Relaxed crystal structures

ScAlO3 (P63cm), relaxed in r2SCAN+U:
{"group": "P6_3cm", "cell": {"a": 5.594, "c": 11.333}, "sites": [["Sc", "2a", 0, 0, 0], ["Sc", "4b", "1/3", "2/3", 0.0403], ["Al", "6c", 0.3343, 0, 0.2747], ["O", "2a", 0, 0, 0.2952], ["O", "4b", "1/3", "2/3", 0.2599], ["O", "6c", 0.3076, 0, 0.1124], ["O", "6c", 0.3587, 0, 0.436]]}

FeInGaAlO6 (P3m1), relaxed in r2SCAN+U:
{"group": "P3m1", "cell": {"a": 3.209, "c": 11.978}, "sites": [["Al", "1c", "2/3", "1/3", 0], ["O", "1a", 0, 0, -0.0003], ["O", "1c", "2/3", "1/3", 0.1575], ["In", "1a", 0, 0, 0.2507], ["O", "1b", "1/3", "2/3", 0.3436], ["Fe", "1b", "1/3", "2/3", 0.5145], ["O", "1a", 0, 0, 0.5141], ["O", "1b", "1/3", "2/3", 0.6852], ["Ga", "1a", 0, 0, 0.7638], ["O", "1c", "2/3", "1/3", 0.8417]]}

FeGa2AlO6 (P-6m2), relaxed in r2SCAN+U:
{"group": "P-6m2", "cell": {"a": 3.125, "c": 11.841}, "sites": [["Ga", "2g", 0, 0, 0.2436], ["Fe", "1d", "1/3", "2/3", 0.5], ["Al", "1e", "2/3", "1/3", 0], ["O", "1a", 0, 0, 0], ["O", "1b", 0, 0, 0.5], ["O", "2h", "1/3", "2/3", 0.3252], ["O", "2i", "2/3", "1/3", 0.1618]]}

FeGaAlRhO6 (P3m1), relaxed in r2SCAN+U:
{"group": "P3m1", "cell": {"a": 3.147, "c": 11.874}, "sites": [["Al", "1c", "2/3", "1/3", 0], ["O", "1a", 0, 0, 0], ["O", "1c", "2/3", "1/3", 0.1619], ["Rh", "1a", 0, 0, 0.246], ["O", "1b", "1/3", "2/3", 0.3286], ["Fe", "1b", "1/3", "2/3", 0.5038], ["O", "1a", 0, 0, 0.5025], ["O", "1b", "1/3", "2/3", 0.6776], ["Ga", "1a", 0, 0, 0.7583], ["O", "1c", "2/3", "1/3", 0.8393]]}

FeGaAlRhO6 (P3m1), relaxed in HSE06:
{"group": "P3m1", "cell": {"a": 3.138, "c": 11.843}, "sites": [["Al", "1c", "2/3", "1/3", 0], ["O", "1a", 0, 0, -0.0003], ["O", "1c", "2/3", "1/3", 0.1623], ["Rh", "1a", 0, 0, 0.2454], ["O", "1b", "1/3", "2/3", 0.3275], ["Fe", "1b", "1/3", "2/3", 0.5028], ["O", "1a", 0, 0, 0.502], ["O", "1b", "1/3", "2/3", 0.6765], ["Ga", "1a", 0, 0, 0.7579], ["O", "1c", "2/3", "1/3", 0.8386]]}

FeGaAlRhO6 (R3), relaxed in r2SCAN+U:
{"group": "R3", "cell": {"a": 5.008, "c": 13.491}, "sites": [["Fe", "3a", 0, 0, 0.148], ["Al", "3a", 0, 0, 0.354], ["Rh", "3a", 0, 0, 0.6626], ["Ga", "3a", 0, 0, 0.8674], ["O", "9b", 0.3028, 0.0145, 0.2594], ["O", "9b", 0.698, 0.0231, 0.757]]}

FeGaAlRhO6 (Cm), relaxed in r2SCAN+U:
{"group": "Cm", "cell": {"a": 12.317, "b": 3.074, "c": 5.804, "beta": 102.9}, "sites": [["Ga", "2a", 0.0905, 0, 0.7946], ["Al", "2a", 0.9128, 0, 0.1984], ["Fe", "2a", 0.3452, 0, 0.6845], ["Rh", "2a", 0.6616, 0, 0.3218], ["O", "2a", 0.1678, 0, 0.1017], ["O", "2a", 0.8426, 0, 0.8953], ["O", "2a", 0.488, 0, 0.2381], ["O", "2a", 0.5086, 0, 0.7367], ["O", "2a", 0.8323, 0, 0.4221], ["O", "2a", 0.1755, 0, 0.5652]]}
